Relaxed surfaces of Rb5O2 (C2/m)

Miller indices refer to the conventional cell with roughly a = 16.9 Å, b = 4.0 Å, c = 11.5 Å, beta = 135.7°. A slab's termination, or an adsorbate's site, needn't be the most stable one. Unless it was free, the lattice is the bulk crystal's, which may come from another functional.

A (001) slab (4 O and 10 Rb atoms), relaxed in r2SCAN+rVV10:
14
Lattice="4.0779 0 0 2.039 8.7273 0 0 0 29.3522" pbc="T T F"
Rb 4.078 6.355 7.985
Rb 2.039 3.137 9.455
O 2.039 6.015 9.664
Rb 2.039 8.547 10.805
O 4.078 2.508 11.197
Rb 4.078 5.296 11.414
Rb 2.039 2.413 12.994
Rb 2.039 7.377 16.359
Rb 4.078 4.494 17.938
O 4.078 7.282 18.155
Rb 2.039 1.243 18.547
O 2.039 3.775 19.688
Rb 2.039 6.653 19.897
Rb 4.078 3.435 21.367

A (100) slab (8 O and 20 Rb atoms), relaxed in r2SCAN+rVV10:
28
Lattice="8.1559 0 0 0 11.4047 0 0 0 28.825" pbc="T T F"
Rb 0 10.939 8.324
Rb 2.151 2.716 9.86
Rb 6.004 2.716 9.86
O 0 1.01 10.363
Rb 0 6.005 10.888
O 4.078 1.235 10.998
Rb 4.078 6.005 10.968
Rb 2.094 11.021 11.542
Rb 6.062 11.021 11.542
O 2.014 4.615 11.973
O 6.142 4.615 11.973
Rb 0 2.834 12.609
Rb 4.078 2.987 12.96
Rb 1.931 5.865 14.413
Rb 6.225 5.865 14.413
Rb 4.078 8.744 15.865
Rb 0 8.897 16.216
O 2.014 7.115 16.852
O 6.142 7.115 16.852
Rb 2.094 0.71 17.283
Rb 6.062 0.71 17.283
O 4.078 10.495 17.827
Rb 0 5.725 17.937
Rb 4.078 5.726 17.857
O 0 10.721 18.462
Rb 2.151 9.015 18.965
Rb 6.004 9.015 18.965
Rb 0 0.791 20.502

A (201) slab (16 O and 40 Rb atoms), relaxed in r2SCAN+rVV10:
56
Lattice="8.1559 0 0 2.039 18.4396 0 0 0 31.888" pbc="T T F"
Rb 0.461 0.096 8.177
Rb 6.395 3.543 8.739
Rb 2.522 3.563 8.751
Rb 8.524 7.075 8.913
Rb 4.446 7.062 8.969
O 0.385 2.064 9.739
O 4.454 2.441 10.22
O 2.361 6.007 10.278
O 6.494 6.001 10.264
Rb 6.423 1.025 11.237
Rb 2.48 1.074 11.298
Rb 8.534 4.412 11.361
Rb 4.479 4.625 11.646
Rb 6.934 7.637 12.408
Rb 2.768 7.659 12.411
Rb 4.041 11.135 12.551
Rb 8.112 11.143 12.551
Rb 2.011 14.598 12.561
Rb 6.082 14.604 12.555
O 1.944 9.778 13.839
O 6.031 9.754 13.831
O 4.049 13.568 13.99
O 8.115 13.575 13.989
Rb 2.001 12.222 15.264
Rb 6.081 12.215 15.259
Rb 4.047 8.964 15.455
Rb 8.13 8.968 15.469
Rb 4.077 15.519 15.94
Rb 8.156 15.514 15.948
Rb 2.065 3.625 16.419
Rb 6.148 3.629 16.433
Rb 4.114 0.379 16.629
Rb 8.194 0.372 16.624
O 4.118 17.458 17.899
O 8.185 17.465 17.898
O 8.251 2.816 18.049
O 4.164 2.84 18.057
Rb 2.083 1.45 19.337
Rb 6.154 1.458 19.337
Rb 2.067 16.435 19.327
Rb 6.151 16.429 19.333
Rb 7.427 4.935 19.477
Rb 3.261 4.956 19.48
Rb 5.716 7.968 20.242
Rb 1.661 8.182 20.527
Rb 7.715 11.519 20.59
Rb 3.772 11.569 20.651
O 3.701 6.593 21.624
O 7.834 6.586 21.61
O 5.741 10.152 21.668
O 1.654 10.529 22.149
Rb 5.749 5.532 22.919
Rb 1.671 5.519 22.975
Rb 7.673 9.031 23.137
Rb 3.8 9.051 23.149
Rb 1.578 12.497 23.711
